Relaxed crystal structures

Ag16Cd8SnGe8S31 (P1), relaxed in r2SCANh:
{"group": "P1", "cell": {"a": 13.641, "b": 8.144, "c": 13.368, "alpha": 90.5, "beta": 91.06, "gamma": 88.4}, "sites": [["Sn", "1a", 0.5428, 0.7744, 0.3084], ["Ag", "1a", 0.0758, 0.2407, -0.0011], ["Ag", "1a", 0.0739, 0.2546, 0.4959], ["Ag", "1a", 0.9206, 0.7485, 0.2508], ["Ag", "1a", 0.9258, 0.757, 0.7432], ["Ag", "1a", 0.5755, 0.2746, 0.0025], ["Ag", "1a", 0.5755, 0.2595, 0.5104], ["Ag", "1a", 0.4263, 0.5798, 0.2003], ["Ag", "1a", 0.4222, 0.7351, 0.7683], ["Ag", "1a", 0.1801, 0.9781, 0.2529], ["Ag", "1a", 0.1589, 0.9966, 0.7386], ["Ag", "1a", 0.8271, 0.0119, 0.4902], ["Ag", "1a", 0.8466, 0.0028, 0.9872], ["Ag", "1a", 0.6413, 0.4878, 0.226], ["Ag", "1a", 0.6563, 0.4937, 0.7361], ["Ag", "1a", 0.3446, 0.5085, 0.4974], ["Ag", "1a", 0.347, 0.4821, 0.9998], ["Cd", "1a", 0.1484, 0.4802, 0.2436], ["Cd", "1a", 0.1565, 0.494, 0.7477], ["Cd", "1a", 0.8377, 0.5123, 0.494], ["Cd", "1a", 0.8484, 0.513, 0.9906], ["Cd", "1a", 0.6629, 0.0039, 0.2374], ["Cd", "1a", 0.6619, 0.0163, 0.7503], ["Cd", "1a", 0.3378, 0.9791, 0.5083], ["Cd", "1a", 0.3358, 0.9984, 0.9951], ["Ge", "1a", 0.0869, 0.7413, 0.4992], ["Ge", "1a", 0.0928, 0.7441, 1.002], ["Ge", "1a", 0.9082, 0.256, 0.2479], ["Ge", "1a", 0.912, 0.262, 0.7465], ["Ge", "1a", 0.5772, 0.7624, 0.502], ["Ge", "1a", 0.5949, 0.7685, 0.992], ["Ge", "1a", 0.4188, 0.2132, 0.2619], ["Ge", "1a", 0.4091, 0.2434, 0.752], ["S", "1a", 0.0627, 0.2335, 0.3051], ["S", "1a", 0.065, 0.2481, 0.8069], ["S", "1a", 0.9409, 0.7565, 0.0584], ["S", "1a", 0.9337, 0.7602, 0.5515], ["S", "1a", 0.569, 0.2579, 0.3168], ["S", "1a", 0.5615, 0.2623, 0.8108], ["S", "1a", 0.4404, 0.7485, 0.0405], ["S", "1a", 0.433, 0.7386, 0.5782], ["S", "1a", 0.0938, 0.7416, 0.3327], ["S", "1a", 0.0945, 0.7527, 0.836], ["S", "1a", 0.9072, 0.2557, 0.0815], ["S", "1a", 0.9068, 0.2557, 0.5802], ["S", "1a", 0.6002, 0.7585, 0.8275], ["S", "1a", 0.4133, 0.2292, 0.0943], ["S", "1a", 0.4024, 0.2409, 0.5863], ["S", "1a", 0.1666, 0.5127, 0.0562], ["S", "1a", 0.1626, 0.516, 0.5574], ["S", "1a", 0.8295, 0.4851, 0.3016], ["S", "1a", 0.8379, 0.4914, 0.8008], ["S", "1a", 0.6676, 0.9949, 0.0439], ["S", "1a", 0.6577, 0.9819, 0.5631], ["S", "1a", 0.3736, -0.0346, 0.3146], ["S", "1a", 0.3362, 0.0215, 0.8071], ["S", "1a", 0.1642, 0.9704, 0.0617], ["S", "1a", 0.1575, 0.9724, 0.5506], ["S", "1a", 0.838, 0.0301, 0.3009], ["S", "1a", 0.8429, 0.0353, 0.8002], ["S", "1a", 0.67, 0.5381, 0.0463], ["S", "1a", 0.6608, 0.5315, 0.5498], ["S", "1a", 0.3213, 0.4148, 0.3177], ["S", "1a", 0.3342, 0.4705, 0.8101]]}

Ag16Cd8PtGe7S32 (P1), relaxed in r2SCANh:
{"group": "P1", "cell": {"a": 13.697, "b": 8.068, "c": 13.247, "alpha": 89.57, "beta": 91.2, "gamma": 90.07}, "sites": [["Pt", "1a", 0.5614, 0.7539, 0.4888], ["Ag", "1a", 0.079, 0.2423, -0.0063], ["Ag", "1a", 0.0686, 0.2629, 0.5006], ["Ag", "1a", 0.9249, 0.7561, 0.2447], ["Ag", "1a", 0.9234, 0.7608, 0.744], ["Ag", "1a", 0.5732, 0.2522, -0.0009], ["Ag", "1a", 0.5695, 0.2547, 0.5118], ["Ag", "1a", 0.4626, 0.7373, 0.2668], ["Ag", "1a", 0.4116, 0.73, 0.7771], ["Ag", "1a", 0.1686, 0.9991, 0.2437], ["Ag", "1a", 0.1554, 0.999, 0.741], ["Ag", "1a", 0.8313, 0.0014, 0.4945], ["Ag", "1a", 0.8432, 0.0032, 0.9831], ["Ag", "1a", 0.6551, 0.4773, 0.2318], ["Ag", "1a", 0.6537, 0.5052, 0.7378], ["Ag", "1a", 0.3608, 0.5455, 0.4877], ["Ag", "1a", 0.3446, 0.5097, 1.0051], ["Cd", "1a", 0.1657, 0.4938, 0.2493], ["Cd", "1a", 0.1559, 0.492, 0.7413], ["Cd", "1a", 0.8263, 0.5159, 0.4843], ["Cd", "1a", 0.8447, 0.506, 0.9925], ["Cd", "1a", 0.6664, 0.0057, 0.245], ["Cd", "1a", 0.65, 0.0072, 0.7384], ["Cd", "1a", 0.3312, 0.9996, 0.5022], ["Cd", "1a", 0.3431, 0.9883, 1.0026], ["Ge", "1a", 0.0871, 0.7448, 0.4972], ["Ge", "1a", 0.0916, 0.7416, 0.9991], ["Ge", "1a", 0.9181, 0.2547, 0.2467], ["Ge", "1a", 0.9036, 0.2601, 0.7436], ["Ge", "1a", 0.5938, 0.758, 1.0013], ["Ge", "1a", 0.4163, 0.2342, 0.2563], ["Ge", "1a", 0.4053, 0.2431, 0.7534], ["S", "1a", 0.0705, 0.2438, 0.3071], ["S", "1a", 0.0566, 0.2462, 0.8015], ["S", "1a", 0.9398, 0.756, 0.0526], ["S", "1a", 0.9346, 0.7497, 0.5514], ["S", "1a", 0.5682, 0.2433, 0.3153], ["S", "1a", 0.5597, 0.2561, 0.8065], ["S", "1a", 0.4466, 0.748, 0.0689], ["S", "1a", 0.429, 0.7702, 0.5889], ["S", "1a", 0.0944, 0.7469, 0.3304], ["S", "1a", 0.0916, 0.7439, 0.8317], ["S", "1a", 0.913, 0.2505, 0.0789], ["S", "1a", 0.8982, 0.2613, 0.576], ["S", "1a", 0.6362, 0.7359, 0.3348], ["S", "1a", 0.5898, 0.755, 0.8341], ["S", "1a", 0.4097, 0.2439, 0.0893], ["S", "1a", 0.3965, 0.2604, 0.5861], ["S", "1a", 0.1653, 0.5135, 0.0568], ["S", "1a", 0.1708, 0.5239, 0.5515], ["S", "1a", 0.8402, 0.4798, 0.2949], ["S", "1a", 0.8324, 0.4878, 0.8001], ["S", "1a", 0.6693, 0.9857, 0.0538], ["S", "1a", 0.6533, -0.0287, 0.5482], ["S", "1a", 0.3474, 0.0002, 0.3099], ["S", "1a", 0.3316, 0.0171, 0.8112], ["S", "1a", 0.1654, 0.9716, 0.0535], ["S", "1a", 0.1539, 0.9808, 0.5517], ["S", "1a", 0.8453, 0.027, 0.3027], ["S", "1a", 0.8306, 0.0278, 0.7945], ["S", "1a", 0.667, 0.5227, 0.0473], ["S", "1a", 0.6521, 0.5347, 0.5501], ["S", "1a", 0.3464, 0.4708, 0.3056], ["S", "1a", 0.3285, 0.4617, 0.8157]]}

Ag16Cd7PdGe8S32 (P1), relaxed in r2SCANh:
{"group": "P1", "cell": {"a": 13.753, "b": 10.438, "c": 10.364, "alpha": 101.08, "beta": 90.32, "gamma": 90.7}, "sites": [["Pd", "1a", 0.6468, 0.2445, 0.2179], ["Ag", "1a", 0.0714, 0.1146, 0.8814], ["Ag", "1a", 0.0769, 0.621, 0.3801], ["Ag", "1a", 0.9166, 0.1382, 0.3658], ["Ag", "1a", 0.9267, 0.6229, 0.8651], ["Ag", "1a", 0.5867, 0.1325, 0.9018], ["Ag", "1a", 0.5751, 0.6359, 0.3819], ["Ag", "1a", 0.4388, 0.1225, 0.3835], ["Ag", "1a", 0.4263, 0.6167, 0.8778], ["Ag", "1a", 0.1587, 0.2396, 0.2421], ["Ag", "1a", 0.1587, 0.7397, 0.7432], ["Ag", "1a", 0.8344, 0.4847, 0.4785], ["Ag", "1a", 0.854, 0.9853, 0.9874], ["Ag", "1a", 0.6533, 0.4765, 0.0001], ["Ag", "1a", 0.6503, 0.9999, 0.4958], ["Ag", "1a", 0.3445, 0.7406, 0.2397], ["Ag", "1a", 0.3355, 0.2416, 0.7495], ["Cd", "1a", 0.155, 0.4858, 0.0085], ["Cd", "1a", 0.1616, 0.9917, 0.5014], ["Cd", "1a", 0.8409, 0.7477, 0.2384], ["Cd", "1a", 0.8397, 0.2487, 0.7327], ["Cd", "1a", 0.6575, 0.7571, 0.7479], ["Cd", "1a", 0.342, 0.4908, 0.502], ["Cd", "1a", 0.3439, 0.9917, 0.0038], ["Ge", "1a", 0.0892, 0.3683, 0.6269], ["Ge", "1a", 0.093, 0.8675, 0.1302], ["Ge", "1a", 0.9023, 0.3747, 0.1179], ["Ge", "1a", 0.91, 0.8752, 0.6172], ["Ge", "1a", 0.5916, 0.3793, 0.6175], ["Ge", "1a", 0.5942, 0.8736, 0.1246], ["Ge", "1a", 0.4101, 0.3703, 0.1347], ["Ge", "1a", 0.4105, 0.8743, 0.6335], ["S", "1a", 0.0533, 0.4235, 0.1913], ["S", "1a", 0.0618, 0.9265, 0.6838], ["S", "1a", 0.9436, 0.933, 0.1833], ["S", "1a", 0.9379, 0.4334, 0.67], ["S", "1a", 0.5605, 0.438, 0.1973], ["S", "1a", 0.5611, 0.944, 0.6906], ["S", "1a", 0.4441, 0.93, 0.1874], ["S", "1a", 0.4403, 0.4238, 0.6835], ["S", "1a", 0.088, 0.201, 0.459], ["S", "1a", 0.0937, 0.7003, 0.9622], ["S", "1a", 0.905, 0.2091, 0.9494], ["S", "1a", 0.9084, 0.7047, 0.4528], ["S", "1a", 0.6067, 0.2196, 0.4406], ["S", "1a", 0.5952, 0.7026, 0.9603], ["S", "1a", 0.4131, 0.2062, 0.9631], ["S", "1a", 0.4069, 0.7085, 0.4643], ["S", "1a", 0.1683, 0.8094, 0.2995], ["S", "1a", 0.1603, 0.31, 0.7999], ["S", "1a", 0.8335, 0.545, 0.0564], ["S", "1a", 0.8351, 0.042, 0.5571], ["S", "1a", 0.6796, 0.0385, 0.0731], ["S", "1a", 0.6655, 0.5535, 0.5687], ["S", "1a", 0.336, 0.3064, 0.3014], ["S", "1a", 0.337, 0.8107, 0.801], ["S", "1a", 0.1667, 0.036, 0.0662], ["S", "1a", 0.1656, 0.5366, 0.5668], ["S", "1a", 0.8174, 0.3087, 0.2781], ["S", "1a", 0.838, 0.8116, 0.7867], ["S", "1a", 0.6666, 0.8166, 0.2968], ["S", "1a", 0.664, 0.312, 0.7853], ["S", "1a", 0.3352, 0.5346, 0.068], ["S", "1a", 0.3395, 0.042, 0.567]]}
